Relaxed surfaces of LuFeO3 (Pnma)

Miller indices refer to the conventional cell with roughly a = 5.5 Å, b = 7.6 Å, c = 5.2 Å. A slab's termination, or an adsorbate's site, needn't be the most stable one. Unless it was free, the lattice is the bulk crystal's, which may come from another functional.

A (121) slab (16 Fe, 16 Lu and 48 O atoms), relaxed in r2SCAN+U:
80
Lattice="7.6106 0 0 -0.4928 10.7357 0 0 0 25.5657" pbc="T T F"
O 6.765 9.198 7.655
O 3.728 1.879 7.865
O -0.127 3.446 7.903
O 3.907 7.173 7.976
O 2.018 5.074 8.116
Lu 1.957 2.905 8.574
Lu 5.598 2.843 8.691
Fe 0.195 5.177 8.717
Fe -0.309 10.55 8.7
Fe 4.003 0.25 8.81
O 1.747 10.15 8.808
O 5.97 0.688 8.92
Fe 3.725 5.513 8.877
Lu 5.749 7.869 8.876
Lu 2.189 8.036 9.031
O 5.732 5.236 9.12
O 0.24 7.054 9.398
O 4.168 9.169 9.801
O 0.903 1.516 9.862
O 3.543 3.745 9.866
O 3.103 6.513 10.421
O 7.058 9.645 10.434
O 0.599 4.343 10.451
O 3.796 0.933 10.638
O 5.96 2.727 10.832
Lu 1.88 0.059 11.23
Lu 5.868 0.195 11.157
O 5.72 7.28 11.221
Fe 0.292 2.633 11.446
Lu 6.202 5.126 11.392
Fe -0.054 7.963 11.386
O 1.868 8.63 11.379
Fe 4.062 2.709 11.504
Fe 3.904 8.034 11.463
Lu 2.235 5.082 11.783
O 2.167 2.772 12.156
O 7.554 0.942 12.396
O 4.342 4.532 12.391
O 0.506 6.331 12.38
O 4.459 9.562 12.596
O 7.203 3.842 12.969
O 4.601 1.725 13.17
O 3.546 7.072 13.185
O -0.29 8.871 13.174
O 1.885 10.632 13.41
Lu 1.817 8.321 13.782
Fe 4.252 0.035 14.119
Fe 0.148 5.369 14.103
Fe -0.01 10.695 14.062
O 2.184 4.773 14.187
Fe 4.106 5.44 14.18
Lu 5.46 8.277 14.174
Lu 2.665 2.609 14.336
O 5.942 6.123 14.345
Lu 6.287 2.472 14.409
O 5.702 10.676 14.734
O 0.749 1.734 14.927
O 4.604 3.758 15.131
O 0.948 6.891 15.145
O 3.453 9.06 15.115
O 3.642 1.151 15.704
O 0.509 9.659 15.7
O -0.116 4.234 15.765
O 3.812 6.349 16.167
O 5.93 8.167 16.446
Lu 1.863 5.368 16.535
O 6.185 1.98 16.645
Lu 5.913 5.535 16.69
Fe 0.327 7.89 16.689
Fe 0.542 2.418 16.756
O 2.304 3.253 16.758
Fe 3.857 8.226 16.848
Fe 4.361 2.853 16.866
Lu 6.064 10.56 16.875
Lu 2.094 10.498 16.992
O 2.033 8.329 17.45
O 0.145 6.23 17.59
O 0.817 0.788 17.701
O 4.179 9.958 17.662
O 4.897 4.206 17.911

A (100) slab (8 Fe, 8 Lu and 24 O atoms), relaxed in r2SCAN+U:
40
Lattice="5.2043 0 0 0 7.588 0 0 0 25.7157" pbc="T T F"
O 1.785 3.951 7.867
O 1.785 7.432 7.866
O 4.612 5.691 8.353
Lu 2.454 1.897 8.481
O 0.383 1.897 8.844
Fe 0.107 3.936 8.776
Fe 0.107 7.447 8.775
Lu 2.57 5.692 8.927
O 3.625 0.476 9.775
O 3.625 3.318 9.776
O 0.946 4.277 10.47
O 0.946 7.105 10.469
Lu 5.02 1.897 11.044
O 3.255 5.691 11.143
Fe 2.606 3.834 11.441
Fe 2.605 7.549 11.441
O 1.943 1.897 11.629
Lu 0.086 5.691 11.948
O 4.192 0.478 12.551
O 4.192 3.316 12.552
O 1.59 4.272 13.164
O 1.59 7.11 13.164
Lu 2.688 1.897 13.768
O 4.545 5.691 14.086
Fe 0.003 0.04 14.275
Fe 0.003 3.755 14.275
O 0.652 1.897 14.573
Lu 2.418 5.691 14.671
O 3.548 0.483 15.246
O 3.548 3.311 15.247
O 1.023 4.27 15.94
O 1.023 7.112 15.94
Lu 5.172 1.898 16.788
Fe 2.709 0.142 16.94
Fe 2.709 3.653 16.941
O 2.985 5.691 16.871
Lu 5.056 5.691 17.234
O 2.01 1.897 17.363
O 4.387 0.157 17.849
O 4.387 3.638 17.85

A (001) slab (8 Fe, 8 Lu and 24 O atoms), relaxed in r2SCAN+U:
40
Lattice="5.553 0 0 0 7.588 0 0 0 26.9556" pbc="T T F"
O 4.631 0.081 8.741
O 4.633 3.71 8.742
O 2.337 5.689 8.829
Lu 0.186 5.689 9.197
Lu 0.085 1.894 9.484
Fe 2.9 3.876 9.534
Fe 2.899 7.503 9.535
O 2.302 1.897 9.643
O 0.972 4.244 10.619
O 0.973 7.139 10.616
O 3.554 4.144 11.296
O 3.555 7.235 11.295
O 5.058 1.897 11.474
Lu 2.164 5.691 12.049
Fe 5.334 3.823 12.16
Fe 5.335 7.559 12.16
Lu 2.95 1.897 12.279
O 0.046 5.691 12.825
O 1.435 0.538 13.202
O 1.435 3.255 13.204
O 4.211 0.539 13.752
O 4.211 3.256 13.753
O 2.822 5.691 14.13
Lu 0.174 1.897 14.676
Fe 2.558 3.823 14.795
Fe 2.558 7.559 14.796
Lu 4.94 5.691 14.906
O 2.282 1.897 15.482
O 0.779 4.147 15.661
O 0.778 7.237 15.66
O 3.749 4.243 16.34
O 3.749 7.138 16.337
O 5.078 1.897 17.313
Fe 0.123 3.879 17.421
Fe 0.124 7.506 17.421
Lu 2.862 1.9 17.472
Lu 2.963 5.693 17.758
O 5.113 5.693 18.127
O 1.856 0.084 18.213
O 1.854 3.713 18.215

A (120) slab (16 Fe, 16 Lu and 48 O atoms), relaxed in r2SCAN+U:
80
Lattice="5.2043 0 0 0 13.4507 0 0 0 27.3327" pbc="T T F"
O 4.354 0.966 7.689
O 1.162 8.007 7.966
O 3.33 5.643 8.081
O 3.899 10.643 8.146
Lu 5.109 12.51 8.099
Fe 5.132 2.499 8.367
O 1.952 12.757 8.384
Lu 0.074 6.13 8.532
Fe 5.105 9.261 8.453
O 0.879 4.095 8.654
O 3.61 3.004 9.355
Fe 2.621 4.694 9.486
Lu 2.768 0.97 9.577
O 4.401 7.919 9.641
O 1.079 10.29 9.552
Fe 2.676 11.436 9.639
O 0.711 1.611 9.927
Lu 2.327 8.339 9.895
O 4.252 12.67 10.012
O 1.556 6.383 10.329
O 4.211 5.371 10.737
O 3.312 10.143 11.061
O 1.644 12.588 11.124
Lu 5.084 3.378 11.163
Fe 0.048 0.33 11.407
O 1.947 3.867 11.439
Fe 5.161 7.015 11.363
O 3.583 1.394 11.591
Lu 0.162 10.743 11.586
O 1.017 8.708 11.839
O 3.604 7.642 12.363
Lu 2.692 5.607 12.564
O 0.961 1.462 12.711
Fe 2.666 9.322 12.819
O 4.599 12.448 12.769
Fe 2.571 2.602 12.867
O 0.638 6.17 13.025
O 4.169 3.775 13.102
Lu 2.536 13.02 13.099
O 1.679 10.991 13.476
O 4.282 9.947 13.858
O 1.567 3.712 14.23
Lu 5.138 7.918 14.235
O 3.241 1.317 14.308
Fe 5.172 4.886 14.466
Fe 0.063 11.615 14.515
O 3.563 6.025 14.622
O 1.997 8.49 14.564
Lu 0.09 1.88 14.769
O 1.003 13.296 14.97
O 3.62 12.23 15.495
O 0.98 6.093 15.742
Lu 2.764 10.195 15.748
O 4.549 3.62 15.893
Fe 2.65 7.157 15.927
Fe 2.559 0.472 15.971
Lu 2.482 4.109 16.169
O 4.246 8.35 16.209
O 0.71 10.795 16.272
O 1.609 2.116 16.595
O 4.158 1.104 17.004
O 1.65 8.268 17.321
O 3.313 5.875 17.405
Lu 4.93 12.599 17.44
Fe 0.074 9.502 17.695
O 1.799 13.019 17.693
Fe 0.019 2.793 17.847
Lu 0.166 6.518 17.756
O 3.681 10.648 17.782
O 1.007 4.483 17.977
O 3.481 3.392 18.679
Lu 2.677 1.357 18.802
O 4.554 8.181 18.95
Fe 2.503 11.677 18.881
Fe 2.53 4.988 18.966
Lu 2.507 8.429 19.235
O 1.296 10.295 19.187
O 0.727 1.844 19.252
O 3.764 12.931 19.368
O 1.753 6.522 19.643
